Relaxed surfaces of Ga3Ti13B20 (Pmmm)

Miller indices refer to the conventional cell with roughly a = 3.0 Å, b = 35.0 Å, c = 3.3 Å. A slab's termination, or an adsorbate's site, needn't be the most stable one. Unless it was free, the lattice is the bulk crystal's, which may come from another functional.

A (010) slab (20 B, 3 Ga and 13 Ti atoms), relaxed in r2SCAN with the first 26 atoms held:
36
Lattice="3.0271 0 0 0 3.261 0 0 0 48.1608" pbc="T T F"
B 1.514 0 12.318
B 0 0 13.185
Ti 1.514 1.63 14.063
B 0 0 14.942
B 1.514 0 15.815
Ti 0 1.63 16.595
Ga 1.514 0 18.151
Ti 0 1.63 19.711
B 1.514 0 20.488
B 0 0 21.36
Ti 1.514 1.63 22.237
B 0 0 23.121
B 1.514 0 23.989
Ti 0 1.63 24.859
B 1.514 0 25.729
B 0 0 26.597
Ti 1.514 1.63 27.481
B 0 0 28.358
B 1.514 0 29.23
Ti 0 1.63 30.008
Ga 1.514 0 31.567
Ti 0 1.63 33.123
B 1.514 0 33.903
B 0 0 34.776
Ti 1.514 1.63 35.655
B 0 0 36.533
Ga 0 0 7.385
Ti 1.514 1.63 8.879
B 0 0 9.695
B 1.514 0 10.56
Ti 0 1.63 11.437
B 1.514 0 37.399
Ti 0 1.63 38.282
B 1.514 0 39.16
B 0 0 40.06
Ti 1.514 1.63 40.77

A (010) slab (80 B, 12 Ga and 52 Ti atoms), relaxed in r2SCAN:
144
Lattice="3.0271 0 0 0 13.0439 0 0 0 49.7181" pbc="T T F"
Ga 0 3.266 7.39
Ga 0 13.039 7.39
Ti 1.514 1.63 8.922
Ti 1.514 4.895 8.861
Ti 1.514 11.41 8.861
Ti 1.514 8.152 8.966
B 0 -0.001 9.699
B 0 3.262 9.699
B 0 6.55 9.661
B 0 9.755 9.661
B 1.514 3.269 10.563
B 1.514 6.522 10.552
B 1.514 9.783 10.552
B 1.514 13.036 10.563
Ti 0 1.63 11.444
Ti 0 4.896 11.421
Ti 0 8.152 11.446
Ti 0 11.409 11.421
B 1.514 3.269 12.318
B 1.514 6.52 12.315
B 1.514 9.785 12.315
B 1.514 13.036 12.318
B 0 3.265 13.183
B 0 6.517 13.181
B 0 9.788 13.181
B 0 13.039 13.183
Ti 1.514 1.63 14.06
Ti 1.514 4.894 14.062
Ti 1.514 8.152 14.059
Ti 1.514 11.411 14.062
B 0 3.263 14.942
B 0 6.521 14.942
B 0 9.784 14.942
B 0 13.042 14.942
B 1.514 -0.001 15.811
B 1.514 3.262 15.811
B 1.514 6.523 15.811
B 1.514 9.782 15.811
Ti 0 1.63 16.594
Ti 0 4.893 16.598
Ti 0 8.152 16.594
Ti 0 11.412 16.598
Ga 1.514 0.001 18.151
Ga 1.514 3.26 18.151
Ga 1.514 6.523 18.151
Ga 1.514 9.782 18.151
Ti 0 1.63 19.71
Ti 0 4.892 19.71
Ti 0 8.152 19.711
Ti 0 11.413 19.71
B 1.514 0 20.488
B 1.514 3.261 20.488
B 1.514 6.522 20.489
B 1.514 9.783 20.489
B 0 0 21.359
B 0 3.261 21.359
B 0 6.522 21.36
B 0 9.783 21.36
Ti 1.514 1.63 22.236
Ti 1.514 4.892 22.236
Ti 1.514 8.152 22.237
Ti 1.514 11.413 22.236
B 0 0 23.121
B 0 3.261 23.121
B 0 6.522 23.121
B 0 9.783 23.121
B 1.514 0 23.988
B 1.514 3.261 23.988
B 1.514 6.522 23.989
B 1.514 9.783 23.989
Ti 0 1.63 24.859
Ti 0 4.891 24.859
Ti 0 8.152 24.859
Ti 0 11.413 24.859
B 1.514 0 25.729
B 1.514 3.261 25.729
B 1.514 6.522 25.73
B 1.514 9.783 25.73
B 0 0 26.597
B 0 3.261 26.597
B 0 6.522 26.597
B 0 9.783 26.597
Ti 1.514 1.63 27.481
Ti 1.514 4.891 27.482
Ti 1.514 8.152 27.482
Ti 1.514 11.413 27.482
B 0 0 28.358
B 0 3.261 28.358
B 0 6.522 28.359
B 0 9.783 28.359
B 1.514 0 29.229
B 1.514 3.261 29.229
B 1.514 6.522 29.23
B 1.514 9.783 29.23
Ti 0 1.63 30.007
Ti 0 4.891 30.009
Ti 0 8.152 30.008
Ti 0 11.414 30.009
Ga 1.514 0.001 31.567
Ga 1.514 3.26 31.567
Ga 1.514 6.523 31.568
Ga 1.514 9.782 31.568
Ti 0 1.63 33.124
Ti 0 4.89 33.121
Ti 0 8.152 33.124
Ti 0 11.415 33.121
B 1.514 0.001 33.907
B 1.514 3.26 33.907
B 1.514 6.521 33.907
B 1.514 9.784 33.907
B 0 -0.001 34.776
B 0 3.262 34.776
B 0 6.52 34.776
B 0 9.785 34.776
Ti 1.514 1.63 35.659
Ti 1.514 4.889 35.656
Ti 1.514 8.152 35.658
Ti 1.514 11.416 35.656
B 0 3.266 36.537
B 0 6.517 36.535
B 0 9.787 36.535
B 0 13.039 36.537
B 1.514 3.263 37.404
B 1.514 6.514 37.4
B 1.514 9.791 37.4
B 1.514 13.042 37.404
Ti 0 1.63 38.272
Ti 0 4.887 38.297
Ti 0 8.152 38.275
Ti 0 11.418 38.297
B 1.514 0 39.166
B 1.514 3.261 39.166
B 1.514 6.514 39.155
B 1.514 9.791 39.155
B 0 6.521 40.02
B 0 9.784 40.02
B 0 0.028 40.057
B 0 3.233 40.057
Ti 1.514 1.63 40.753
Ti 1.514 8.152 40.796
Ti 1.514 4.888 40.857
Ti 1.514 11.417 40.857
Ga 0 6.517 42.329
Ga 0 9.788 42.329
